Relaxed surfaces of Cu15Si4 (I-43d)

Miller indices refer to the conventional cell with roughly a = 9.7 Å. A slab's termination, or an adsorbate's site, needn't be the most stable one. Unless it was free, the lattice is the bulk crystal's, which may come from another functional.

A (111) slab with O added as an adsorbate (Cu90OSi24), relaxed in r2SCAN with the first 66 atoms held:
115
Lattice="13.5942 0 0 6.7971 11.7729 0 0 0 22.1255" pbc="T T F"
Cu 9.112 2.109 5.974
Cu 4.067 2.827 5.974
Cu 7.212 6.837 5.974
Cu 6.627 2.513 6.122
Cu 8.104 4.482 6.122
Cu 5.66 4.777 6.122
Cu 5.013 0.494 6.257
Cu 10.66 4.094 6.257
Cu 4.719 7.184 6.257
Si 7.451 0.291 6.358
Si 3.323 5.174 6.358
Si 9.617 6.308 6.358
Cu 12.03 6.032 6.687
Cu 15.949 7.402 6.687
Cu 12.803 10.111 6.687
Si 13.594 7.849 6.832
Cu 14.411 5.425 6.851
Cu 11.086 8.353 6.851
Cu 15.285 9.768 6.851
Cu 13.043 3.258 7.162
Cu 17.846 9.666 7.162
Cu 9.894 10.621 7.162
Cu 9.709 0.068 7.421
Cu 2.001 3.331 7.421
Cu 8.681 8.374 7.421
Cu 12.242 0.396 7.526
Cu 1.019 0.973 7.526
Cu 7.13 10.404 7.526
Si 3.351 1.262 7.707
Si 10.826 2.271 7.707
Si 6.214 8.24 7.707
Cu 8.328 2 8.194
Cu 4.365 3.561 8.194
Si 6.797 3.924 8.215
Cu 7.698 6.212 8.194
Cu 5.947 1.472 8.256
Cu 9.346 4.415 8.256
Cu 5.098 5.886 8.256
Cu 16.151 5.793 8.595
Cu 10.536 6.662 8.595
Cu 14.096 11.091 8.595
Cu 11.724 4.425 8.887
Cu 13.254 6.465 8.874
Cu 17.494 7.941 8.887
Cu 14.963 8.246 8.874
Cu 12.566 8.835 8.874
Cu 11.564 11.18 8.887
Si 14.194 4.271 9.194
Si 10.196 9.118 9.194
Si 16.393 10.157 9.194
Cu 12.753 2.251 9.442
Cu 18.863 9.919 9.442
Cu 9.167 11.376 9.442
Si 0 0 9.602
Cu 11.045 0.491 9.643
Cu 1.699 1.962 9.643
Cu 7.647 9.32 9.643
Cu 4.24 1.869 9.982
Cu 9.856 2.738 9.982
Cu 6.296 7.167 9.982
Cu 8.667 0.501 10.275
Cu 7.137 2.54 10.261
Cu 2.897 4.017 10.275
Cu 5.429 4.322 10.261
Cu 7.826 4.911 10.261
Cu 8.827 7.256 10.275
Si 6.201 0.345 10.678
Si 10.192 5.186 10.691
Si 3.993 6.242 10.699
Cu 15.141 6.062 10.811
Cu 11.271 7.387 10.814
Cu 14.394 10.089 10.823
Cu 12.775 5.296 10.954
Cu 16.199 8.397 11.006
Cu 11.823 9.805 10.961
Si 13.599 7.862 11.057
Cu 14.031 3.135 11.331
Cu 9.318 9.802 11.321
Cu 17.409 10.587 11.329
Cu 1.364 0.495 11.591
Cu 12.482 0.904 11.605
Cu 6.576 10.372 11.569
Cu 3.977 0.118 11.729
Cu 4.951 8.311 11.743
Cu 11.49 3.361 11.761
Si 10.106 1.36 12.177
Cu 5.327 2.112 12.201
Si 2.932 2.341 12.158
Cu 9.078 3.537 12.196
Cu 5.969 6.104 12.193
Si 7.366 8.073 12.197
Cu 7.671 1.49 12.436
Si 6.786 3.925 12.381
Cu 4.266 4.356 12.443
Cu 8.452 5.892 12.436
Cu 15.434 4.467 12.824
Cu 11.208 5.795 12.823
Cu 16.627 6.685 12.819
Cu 9.748 7.918 12.842
Cu 13.017 10.924 12.82
Cu 15.588 11.138 12.835
Cu 13.799 6.405 12.978
Cu 12.19 8.316 13.02
Cu 14.611 8.823 13.046
Si 10.709 10.096 13.347
Si 13.105 4.211 13.354
Si 17.125 9.323 13.41
Cu 14.556 2.197 13.53
Cu 8.281 9.885 13.524
Cu 18.023 11.516 13.568
Cu 2.53 0.282 13.703
Cu 12.153 2.042 13.719
Cu 5.862 9.535 13.71
Si 0.026 0.012 13.758
O 16.224 8.161 14.142

A (111) slab with O added as an adsorbate (Cu90OSi24), relaxed in r2SCAN with the first 66 atoms held:
115
Lattice="13.5942 0 0 6.7971 11.7729 0 0 0 22.1255" pbc="T T F"
Cu 9.112 2.109 5.974
Cu 4.067 2.827 5.974
Cu 7.212 6.837 5.974
Cu 6.627 2.513 6.122
Cu 8.104 4.482 6.122
Cu 5.66 4.777 6.122
Cu 5.013 0.494 6.257
Cu 10.66 4.094 6.257
Cu 4.719 7.184 6.257
Si 7.451 0.291 6.358
Si 3.323 5.174 6.358
Si 9.617 6.308 6.358
Cu 12.03 6.032 6.687
Cu 15.949 7.402 6.687
Cu 12.803 10.111 6.687
Si 13.594 7.849 6.832
Cu 14.411 5.425 6.851
Cu 11.086 8.353 6.851
Cu 15.285 9.768 6.851
Cu 13.043 3.258 7.162
Cu 17.846 9.666 7.162
Cu 9.894 10.621 7.162
Cu 9.709 0.068 7.421
Cu 2.001 3.331 7.421
Cu 8.681 8.374 7.421
Cu 12.242 0.396 7.526
Cu 1.019 0.973 7.526
Cu 7.13 10.404 7.526
Si 3.351 1.262 7.707
Si 10.826 2.271 7.707
Si 6.214 8.24 7.707
Cu 8.328 2 8.194
Cu 4.365 3.561 8.194
Si 6.797 3.924 8.215
Cu 7.698 6.212 8.194
Cu 5.947 1.472 8.256
Cu 9.346 4.415 8.256
Cu 5.098 5.886 8.256
Cu 16.151 5.793 8.595
Cu 10.536 6.662 8.595
Cu 14.096 11.091 8.595
Cu 11.724 4.425 8.887
Cu 13.254 6.465 8.874
Cu 17.494 7.941 8.887
Cu 14.963 8.246 8.874
Cu 12.566 8.835 8.874
Cu 11.564 11.18 8.887
Si 14.194 4.271 9.194
Si 10.196 9.118 9.194
Si 16.393 10.157 9.194
Cu 12.753 2.251 9.442
Cu 18.863 9.919 9.442
Cu 9.167 11.376 9.442
Si 0 0 9.602
Cu 11.045 0.491 9.643
Cu 1.699 1.962 9.643
Cu 7.647 9.32 9.643
Cu 4.24 1.869 9.982
Cu 9.856 2.738 9.982
Cu 6.296 7.167 9.982
Cu 8.667 0.501 10.275
Cu 7.137 2.54 10.261
Cu 2.897 4.017 10.275
Cu 5.429 4.322 10.261
Cu 7.826 4.911 10.261
Cu 8.827 7.256 10.275
Si 6.198 0.34 10.721
Si 10.188 5.205 10.69
Si 4.004 6.239 10.701
Cu 15.163 6.063 10.813
Cu 11.281 7.401 10.779
Cu 14.368 10.078 10.785
Cu 11.815 9.817 10.945
Cu 12.797 5.337 10.97
Cu 16.197 8.419 10.974
Si 13.6 7.845 11.052
Cu 14.044 3.167 11.322
Cu 17.457 10.582 11.335
Cu 9.308 9.798 11.366
Cu 1.348 0.48 11.617
Cu 12.486 0.932 11.584
Cu 6.558 10.358 11.597
Cu 11.495 3.39 11.713
Cu 3.942 0.093 11.751
Cu 4.94 8.274 11.773
Si 10.08 1.368 12.156
Cu 5.295 2.119 12.194
Si 2.891 2.349 12.171
Cu 9.088 3.551 12.198
Cu 5.984 6.102 12.202
Si 7.376 8.089 12.18
Cu 7.656 1.508 12.44
Si 6.784 3.915 12.38
Cu 4.252 4.38 12.434
Cu 8.444 5.888 12.438
Cu 15.448 4.487 12.846
Cu 11.223 5.805 12.824
Cu 16.541 6.824 12.836
Cu 9.768 7.889 12.8
Cu 13.03 10.837 12.821
Cu 15.554 11.128 12.799
Cu 13.905 6.409 13.029
Cu 12.23 8.227 13.03
Cu 14.684 8.791 13.021
Si 13.079 4.235 13.337
Si 16.966 9.247 13.348
Si 10.813 9.985 13.375
Cu 14.441 2.242 13.532
Cu 17.933 11.518 13.54
Cu 8.184 9.887 13.575
Si 13.486 0.056 13.723
Cu 12.033 2.064 13.688
Cu 5.733 9.548 13.718
Cu 2.469 0.502 13.767
O 9.844 10.6 14.558

A (111) slab with O added as an adsorbate (Cu90OSi24), relaxed in r2SCAN with the first 64 atoms held:
115
Lattice="13.5942 0 0 6.7971 11.7729 0 0 0 22.1255" pbc="T T F"
Si 0 0 5.871
Cu 2.512 0.268 5.922
Cu 12.106 2.042 5.922
Cu 5.773 9.463 5.922
Cu 14.52 2.187 6.108
Cu 8.228 9.878 6.108
Cu 18.035 11.481 6.108
Si 13.087 4.227 6.265
Si 16.984 9.221 6.265
Si 10.711 10.098 6.265
Cu 13.892 6.432 6.604
Cu 12.218 8.299 6.604
Cu 14.672 8.815 6.604
Cu 15.465 4.493 6.699
Cu 9.753 7.906 6.699
Cu 15.565 11.146 6.699
Cu 11.137 5.782 6.81
Cu 16.612 6.754 6.81
Cu 13.033 11.01 6.81
Cu 7.675 1.494 7.195
Cu 4.253 4.379 7.195
Cu 8.462 5.9 7.195
Si 6.797 3.924 7.259
Cu 5.324 2.116 7.446
Cu 9.1 3.553 7.446
Cu 5.967 6.104 7.446
Si 10.105 1.353 7.455
Si 2.916 2.345 7.455
Si 7.37 8.075 7.455
Cu 3.967 0.114 7.902
Cu 11.512 3.378 7.902
Cu 4.912 8.281 7.902
Cu 1.361 0.456 8.034
Cu 12.518 0.951 8.034
Cu 6.511 10.366 8.034
Cu 14.096 3.242 8.256
Cu 9.354 9.717 8.256
Cu 17.333 10.586 8.256
Cu 12.745 5.396 8.595
Si 13.594 7.849 8.636
Cu 16.143 8.339 8.595
Cu 11.895 9.811 8.595
Cu 15.123 5.995 8.796
Cu 11.224 7.452 8.796
Cu 14.436 10.099 8.796
Si 6.197 0.346 9.044
Si 10.196 5.194 9.044
Si 3.999 6.233 9.044
Cu 8.667 0.501 9.351
Cu 7.137 2.54 9.364
Cu 2.897 4.017 9.351
Cu 5.429 4.322 9.364
Cu 7.826 4.911 9.364
Cu 8.827 7.256 9.351
Cu 4.24 1.869 9.643
Cu 9.856 2.738 9.643
Cu 6.296 7.167 9.643
Si 0 0 10.024
Cu 11.045 0.491 9.982
Cu 1.699 1.962 9.982
Cu 7.647 9.32 9.982
Cu 12.753 2.251 10.183
Cu 18.863 9.919 10.183
Cu 9.167 11.376 10.183
Si 14.183 4.233 10.474
Si 10.158 9.131 10.496
Si 16.431 10.188 10.498
Cu 13.316 6.451 10.72
Cu 14.964 8.291 10.743
Cu 12.531 8.79 10.719
Cu 11.708 4.441 10.792
Cu 17.491 7.923 10.786
Cu 11.587 11.176 10.804
Cu 16.204 5.724 11.034
Cu 10.469 6.648 11.024
Cu 14.121 11.165 11.027
Cu 5.962 1.548 11.299
Cu 9.276 4.379 11.308
Cu 5.163 5.836 11.344
Cu 8.351 1.972 11.429
Cu 7.74 6.246 11.416
Cu 4.347 3.553 11.474
Si 6.793 3.938 11.475
Si 3.363 1.264 11.911
Si 10.831 2.28 11.913
Si 6.241 8.242 11.886
Cu 12.255 0.416 12.108
Cu 1.037 0.967 12.115
Cu 7.119 10.41 12.114
Cu 1.995 3.331 12.2
Cu 9.749 0.088 12.268
Cu 8.669 8.402 12.269
Cu 13.043 3.233 12.485
Cu 17.897 9.698 12.482
Cu 9.852 10.651 12.487
Cu 14.403 5.426 12.766
Si 13.604 7.831 12.769
Cu 11.077 8.369 12.765
Cu 15.321 9.796 12.769
Cu 12.024 6.066 12.909
Cu 12.86 10.067 12.906
Cu 15.927 7.433 12.97
Si 7.489 0.269 13.291
Cu 5.08 0.436 13.282
Cu 10.65 4.135 13.314
Si 3.221 5.295 13.344
Si 9.618 6.336 13.288
Cu 4.7 7.232 13.289
Cu 6.674 2.479 13.479
Cu 8.131 4.498 13.508
Cu 5.706 4.765 13.553
Cu 7.192 6.84 13.641
Cu 9.138 2.132 13.662
Cu 4.025 2.627 13.694
O 3.924 4.374 14.524

A (111) slab with O2H added as an adsorbate (Cu90HO2Si24), relaxed in r2SCAN with the first 64 atoms held:
117
Lattice="13.5942 0 0 6.7971 11.7729 0 0 0 22.1255" pbc="T T F"
Si 0 0 5.871
Cu 2.512 0.268 5.922
Cu 12.106 2.042 5.922
Cu 5.773 9.463 5.922
Cu 14.52 2.187 6.108
Cu 8.228 9.878 6.108
Cu 18.035 11.481 6.108
Si 13.087 4.227 6.265
Si 16.984 9.221 6.265
Si 10.711 10.098 6.265
Cu 13.892 6.432 6.604
Cu 12.218 8.299 6.604
Cu 14.672 8.815 6.604
Cu 15.465 4.493 6.699
Cu 9.753 7.906 6.699
Cu 15.565 11.146 6.699
Cu 11.137 5.782 6.81
Cu 16.612 6.754 6.81
Cu 13.033 11.01 6.81
Cu 7.675 1.494 7.195
Cu 4.253 4.379 7.195
Cu 8.462 5.9 7.195
Si 6.797 3.924 7.259
Cu 5.324 2.116 7.446
Cu 9.1 3.553 7.446
Cu 5.967 6.104 7.446
Si 10.105 1.353 7.455
Si 2.916 2.345 7.455
Si 7.37 8.075 7.455
Cu 3.967 0.114 7.902
Cu 11.512 3.378 7.902
Cu 4.912 8.281 7.902
Cu 1.361 0.456 8.034
Cu 12.518 0.951 8.034
Cu 6.511 10.366 8.034
Cu 14.096 3.242 8.256
Cu 9.354 9.717 8.256
Cu 17.333 10.586 8.256
Cu 12.745 5.396 8.595
Si 13.594 7.849 8.636
Cu 16.143 8.339 8.595
Cu 11.895 9.811 8.595
Cu 15.123 5.995 8.796
Cu 11.224 7.452 8.796
Cu 14.436 10.099 8.796
Si 6.197 0.346 9.044
Si 10.196 5.194 9.044
Si 3.999 6.233 9.044
Cu 8.667 0.501 9.351
Cu 7.137 2.54 9.364
Cu 2.897 4.017 9.351
Cu 5.429 4.322 9.364
Cu 7.826 4.911 9.364
Cu 8.827 7.256 9.351
Cu 4.24 1.869 9.643
Cu 9.856 2.738 9.643
Cu 6.296 7.167 9.643
Si 0 0 10.024
Cu 11.045 0.491 9.982
Cu 1.699 1.962 9.982
Cu 7.647 9.32 9.982
Cu 12.753 2.251 10.183
Cu 18.863 9.919 10.183
Cu 9.167 11.376 10.183
Si 14.185 4.234 10.494
Si 10.152 9.128 10.502
Si 16.424 10.183 10.507
Cu 13.215 6.456 10.747
Cu 14.929 8.283 10.715
Cu 12.524 8.819 10.718
Cu 11.736 4.401 10.837
Cu 17.481 7.935 10.789
Cu 11.578 11.182 10.789
Cu 16.256 5.747 11.009
Cu 10.513 6.617 11.042
Cu 14.113 11.156 11.02
Cu 5.954 1.532 11.305
Cu 5.183 5.859 11.315
Cu 8.329 1.962 11.417
Cu 4.393 3.566 11.434
Cu 9.318 4.368 11.37
Cu 7.741 6.242 11.414
Si 6.814 3.931 11.451
Si 3.384 1.267 11.914
Si 10.79 2.313 11.921
Si 6.196 8.238 11.904
Cu 12.259 0.463 12.102
Cu 1.087 0.909 12.103
Cu 7.071 10.403 12.107
Cu 2.064 3.324 12.179
Cu 9.737 0.092 12.261
Cu 8.631 8.421 12.25
Cu 13.171 3.029 12.465
Cu 17.873 9.693 12.486
Cu 9.859 10.651 12.486
Cu 14.452 5.461 12.646
Si 13.567 7.863 12.753
Cu 11.063 8.339 12.76
Cu 15.289 9.788 12.759
Cu 15.915 7.417 12.905
Cu 12.809 10.109 12.904
Cu 12.044 6.071 13.122
Si 7.456 0.292 13.273
Cu 5.049 0.503 13.336
Si 3.296 5.177 13.293
Si 9.538 6.384 13.252
Cu 4.672 7.161 13.312
Cu 6.608 2.52 13.496
Cu 10.503 4.137 13.502
Cu 8.058 4.519 13.51
Cu 5.623 4.784 13.516
Cu 7.141 6.852 13.631
Cu 9.067 2.124 13.658
Cu 4.064 2.823 13.662
O 13.042 3.506 14.462
O 12.041 4.624 14.556
H 13.833 3.931 14.832

A (111) slab with O2H added as an adsorbate (Cu90HO2Si24), relaxed in r2SCAN with the first 64 atoms held:
117
Lattice="13.5942 0 0 6.7971 11.7729 0 0 0 22.1255" pbc="T T F"
Si 0 0 5.871
Cu 2.512 0.268 5.922
Cu 12.106 2.042 5.922
Cu 5.773 9.463 5.922
Cu 14.52 2.187 6.108
Cu 8.228 9.878 6.108
Cu 18.035 11.481 6.108
Si 13.087 4.227 6.265
Si 16.984 9.221 6.265
Si 10.711 10.098 6.265
Cu 13.892 6.432 6.604
Cu 12.218 8.299 6.604
Cu 14.672 8.815 6.604
Cu 15.465 4.493 6.699
Cu 9.753 7.906 6.699
Cu 15.565 11.146 6.699
Cu 11.137 5.782 6.81
Cu 16.612 6.754 6.81
Cu 13.033 11.01 6.81
Cu 7.675 1.494 7.195
Cu 4.253 4.379 7.195
Cu 8.462 5.9 7.195
Si 6.797 3.924 7.259
Cu 5.324 2.116 7.446
Cu 9.1 3.553 7.446
Cu 5.967 6.104 7.446
Si 10.105 1.353 7.455
Si 2.916 2.345 7.455
Si 7.37 8.075 7.455
Cu 3.967 0.114 7.902
Cu 11.512 3.378 7.902
Cu 4.912 8.281 7.902
Cu 1.361 0.456 8.034
Cu 12.518 0.951 8.034
Cu 6.511 10.366 8.034
Cu 14.096 3.242 8.256
Cu 9.354 9.717 8.256
Cu 17.333 10.586 8.256
Cu 12.745 5.396 8.595
Si 13.594 7.849 8.636
Cu 16.143 8.339 8.595
Cu 11.895 9.811 8.595
Cu 15.123 5.995 8.796
Cu 11.224 7.452 8.796
Cu 14.436 10.099 8.796
Si 6.197 0.346 9.044
Si 10.196 5.194 9.044
Si 3.999 6.233 9.044
Cu 8.667 0.501 9.351
Cu 7.137 2.54 9.364
Cu 2.897 4.017 9.351
Cu 5.429 4.322 9.364
Cu 7.826 4.911 9.364
Cu 8.827 7.256 9.351
Cu 4.24 1.869 9.643
Cu 9.856 2.738 9.643
Cu 6.296 7.167 9.643
Si 0 0 10.024
Cu 11.045 0.491 9.982
Cu 1.699 1.962 9.982
Cu 7.647 9.32 9.982
Cu 12.753 2.251 10.183
Cu 18.863 9.919 10.183
Cu 9.167 11.376 10.183
Si 14.208 4.216 10.507
Si 10.158 9.143 10.497
Si 16.43 10.188 10.501
Cu 13.336 6.452 10.711
Cu 14.961 8.297 10.713
Cu 11.732 4.461 10.805
Cu 17.489 7.927 10.796
Cu 12.533 8.808 10.766
Cu 11.547 11.164 10.814
Cu 16.198 5.733 11.022
Cu 10.474 6.676 11.042
Cu 14.085 11.128 11.043
Cu 5.933 1.512 11.342
Cu 9.299 4.396 11.302
Cu 5.15 5.85 11.31
Cu 8.335 1.964 11.426
Cu 4.334 3.578 11.421
Cu 7.693 6.2 11.431
Si 6.795 3.902 11.457
Si 3.387 1.285 11.889
Si 10.83 2.29 11.91
Si 6.202 8.209 11.923
Cu 12.266 0.441 12.107
Cu 1.061 0.926 12.115
Cu 7.054 10.38 12.117
Cu 9.771 0.092 12.249
Cu 8.636 8.349 12.207
Cu 2.009 3.294 12.271
Cu 13.055 3.197 12.484
Cu 17.921 9.69 12.49
Cu 9.606 10.704 12.476
Si 13.661 7.819 12.75
Cu 14.413 5.397 12.77
Cu 11.063 8.393 12.783
Cu 15.366 9.767 12.751
Cu 12.035 6.097 12.908
Cu 15.972 7.363 12.897
Cu 12.977 10.052 13.076
Si 7.553 0.293 13.277
Cu 10.662 4.149 13.311
Si 3.329 5.137 13.277
Si 9.615 6.321 13.296
Cu 5.081 0.456 13.388
Cu 4.724 7.126 13.352
Cu 6.651 2.475 13.521
Cu 8.119 4.476 13.498
Cu 5.671 4.755 13.499
Cu 9.151 2.149 13.645
Cu 4.117 2.789 13.647
Cu 7.21 6.819 13.666
O 11.082 10.323 13.909
H 10.197 9.593 15.439
O 10.924 10.231 15.387

A (111) slab with O2H added as an adsorbate (Cu90HO2Si24), relaxed in r2SCAN with the first 66 atoms held:
117
Lattice="13.5942 0 0 6.7971 11.7729 0 0 0 22.1255" pbc="T T F"
Cu 9.112 2.109 5.974
Cu 4.067 2.827 5.974
Cu 7.212 6.837 5.974
Cu 6.627 2.513 6.122
Cu 8.104 4.482 6.122
Cu 5.66 4.777 6.122
Cu 5.013 0.494 6.257
Cu 10.66 4.094 6.257
Cu 4.719 7.184 6.257
Si 7.451 0.291 6.358
Si 3.323 5.174 6.358
Si 9.617 6.308 6.358
Cu 12.03 6.032 6.687
Cu 15.949 7.402 6.687
Cu 12.803 10.111 6.687
Si 13.594 7.849 6.832
Cu 14.411 5.425 6.851
Cu 11.086 8.353 6.851
Cu 15.285 9.768 6.851
Cu 13.043 3.258 7.162
Cu 17.846 9.666 7.162
Cu 9.894 10.621 7.162
Cu 9.709 0.068 7.421
Cu 2.001 3.331 7.421
Cu 8.681 8.374 7.421
Cu 12.242 0.396 7.526
Cu 1.019 0.973 7.526
Cu 7.13 10.404 7.526
Si 3.351 1.262 7.707
Si 10.826 2.271 7.707
Si 6.214 8.24 7.707
Cu 8.328 2 8.194
Cu 4.365 3.561 8.194
Si 6.797 3.924 8.215
Cu 7.698 6.212 8.194
Cu 5.947 1.472 8.256
Cu 9.346 4.415 8.256
Cu 5.098 5.886 8.256
Cu 16.151 5.793 8.595
Cu 10.536 6.662 8.595
Cu 14.096 11.091 8.595
Cu 11.724 4.425 8.887
Cu 13.254 6.465 8.874
Cu 17.494 7.941 8.887
Cu 14.963 8.246 8.874
Cu 12.566 8.835 8.874
Cu 11.564 11.18 8.887
Si 14.194 4.271 9.194
Si 10.196 9.118 9.194
Si 16.393 10.157 9.194
Cu 12.753 2.251 9.442
Cu 18.863 9.919 9.442
Cu 9.167 11.376 9.442
Si 0 0 9.602
Cu 11.045 0.491 9.643
Cu 1.699 1.962 9.643
Cu 7.647 9.32 9.643
Cu 4.24 1.869 9.982
Cu 9.856 2.738 9.982
Cu 6.296 7.167 9.982
Cu 8.667 0.501 10.275
Cu 7.137 2.54 10.261
Cu 2.897 4.017 10.275
Cu 5.429 4.322 10.261
Cu 7.826 4.911 10.261
Cu 8.827 7.256 10.275
Si 6.193 0.345 10.687
Si 10.209 5.204 10.68
Si 3.987 6.231 10.675
Cu 15.143 6.049 10.804
Cu 14.364 10.098 10.82
Cu 11.246 7.381 10.871
Cu 12.769 5.331 10.98
Si 13.589 7.845 11.044
Cu 16.158 8.405 10.966
Cu 11.819 9.809 10.956
Cu 14.049 3.173 11.323
Cu 9.329 9.735 11.342
Cu 17.395 10.595 11.325
Cu 1.351 0.457 11.587
Cu 12.499 0.954 11.59
Cu 6.496 10.381 11.582
Cu 3.948 0.111 11.723
Cu 4.895 8.315 11.691
Cu 11.491 3.37 11.759
Cu 9.034 3.538 12.122
Si 7.318 8.103 12.101
Si 10.09 1.367 12.187
Cu 5.31 2.097 12.203
Si 2.918 2.337 12.151
Cu 5.88 6.138 12.205
Cu 7.657 1.487 12.444
Si 6.738 3.933 12.372
Cu 4.261 4.351 12.436
Cu 8.257 5.865 12.551
Cu 15.479 4.483 12.836
Cu 16.566 6.815 12.819
Cu 13.011 10.939 12.829
Cu 15.568 11.14 12.867
Cu 11.48 5.758 12.984
Cu 13.932 6.427 13.02
Cu 9.733 7.963 12.965
Cu 12.273 8.388 13.005
Cu 14.715 8.799 13.025
Si 16.99 9.245 13.348
Si 13.179 4.176 13.37
Si 10.698 10.109 13.355
Cu 14.551 2.18 13.511
Cu 8.199 9.879 13.5
Cu 18.019 11.488 13.515
Si 13.586 0.002 13.749
Cu 2.498 0.252 13.699
Cu 12.136 2.024 13.72
Cu 5.761 9.469 13.695
O 9.768 6.174 13.856
O 9.485 6.184 15.311
H 10.262 6.661 15.638

A (111) slab with O2H added as an adsorbate (Cu90HO2Si24), relaxed in r2SCAN with the first 64 atoms held:
117
Lattice="13.5942 0 0 6.7971 11.7729 0 0 0 22.1255" pbc="T T F"
Si 0 0 5.871
Cu 2.512 0.268 5.922
Cu 12.106 2.042 5.922
Cu 5.773 9.463 5.922
Cu 14.52 2.187 6.108
Cu 8.228 9.878 6.108
Cu 18.035 11.481 6.108
Si 13.087 4.227 6.265
Si 16.984 9.221 6.265
Si 10.711 10.098 6.265
Cu 13.892 6.432 6.604
Cu 12.218 8.299 6.604
Cu 14.672 8.815 6.604
Cu 15.465 4.493 6.699
Cu 9.753 7.906 6.699
Cu 15.565 11.146 6.699
Cu 11.137 5.782 6.81
Cu 16.612 6.754 6.81
Cu 13.033 11.01 6.81
Cu 7.675 1.494 7.195
Cu 4.253 4.379 7.195
Cu 8.462 5.9 7.195
Si 6.797 3.924 7.259
Cu 5.324 2.116 7.446
Cu 9.1 3.553 7.446
Cu 5.967 6.104 7.446
Si 10.105 1.353 7.455
Si 2.916 2.345 7.455
Si 7.37 8.075 7.455
Cu 3.967 0.114 7.902
Cu 11.512 3.378 7.902
Cu 4.912 8.281 7.902
Cu 1.361 0.456 8.034
Cu 12.518 0.951 8.034
Cu 6.511 10.366 8.034
Cu 14.096 3.242 8.256
Cu 9.354 9.717 8.256
Cu 17.333 10.586 8.256
Cu 12.745 5.396 8.595
Si 13.594 7.849 8.636
Cu 16.143 8.339 8.595
Cu 11.895 9.811 8.595
Cu 15.123 5.995 8.796
Cu 11.224 7.452 8.796
Cu 14.436 10.099 8.796
Si 6.197 0.346 9.044
Si 10.196 5.194 9.044
Si 3.999 6.233 9.044
Cu 8.667 0.501 9.351
Cu 7.137 2.54 9.364
Cu 2.897 4.017 9.351
Cu 5.429 4.322 9.364
Cu 7.826 4.911 9.364
Cu 8.827 7.256 9.351
Cu 4.24 1.869 9.643
Cu 9.856 2.738 9.643
Cu 6.296 7.167 9.643
Si 0 0 10.024
Cu 11.045 0.491 9.982
Cu 1.699 1.962 9.982
Cu 7.647 9.32 9.982
Cu 12.753 2.251 10.183
Cu 18.863 9.919 10.183
Cu 9.167 11.376 10.183
Si 14.207 4.205 10.511
Si 10.147 9.141 10.505
Si 16.434 10.18 10.502
Cu 13.347 6.434 10.719
Cu 14.939 8.322 10.732
Cu 12.498 8.746 10.704
Cu 11.729 4.447 10.804
Cu 17.47 7.932 10.836
Cu 11.61 11.183 10.78
Cu 16.2 5.718 11.024
Cu 10.469 6.655 11.022
Cu 14.187 11.227 11.146
Cu 5.924 1.598 11.279
Cu 9.292 4.396 11.31
Cu 5.158 5.851 11.31
Cu 8.327 2.001 11.428
Cu 4.318 3.583 11.426
Cu 7.72 6.238 11.432
Si 6.793 3.932 11.466
Si 3.366 1.261 11.914
Si 10.832 2.289 11.91
Si 6.215 8.224 11.912
Cu 12.248 0.429 12.127
Cu 1.04 0.944 12.112
Cu 7.088 10.398 12.116
Cu 9.718 0.118 12.196
Cu 2.001 3.278 12.289
Cu 8.654 8.397 12.27
Cu 13.042 3.173 12.494
Cu 17.974 9.757 12.468
Cu 9.879 10.654 12.479
Cu 14.381 5.358 12.766
Si 13.59 7.837 12.757
Cu 11.066 8.376 12.77
Cu 15.404 9.7 12.775
Cu 12.834 10.085 12.839
Cu 12.026 6.083 12.897
Cu 15.899 7.299 12.911
Cu 5.097 0.481 13.284
Cu 10.667 4.157 13.314
Si 3.322 5.133 13.283
Si 9.612 6.337 13.279
Cu 4.685 7.155 13.317
Si 7.488 0.291 13.496
Cu 6.66 2.497 13.512
Cu 8.111 4.517 13.515
Cu 5.657 4.775 13.514
Cu 9.136 2.214 13.625
Cu 4.126 2.788 13.647
Cu 7.178 6.834 13.661
O 15.476 10.188 14.925
O 14.891 11.554 15.035
H 16.404 10.39 15.132
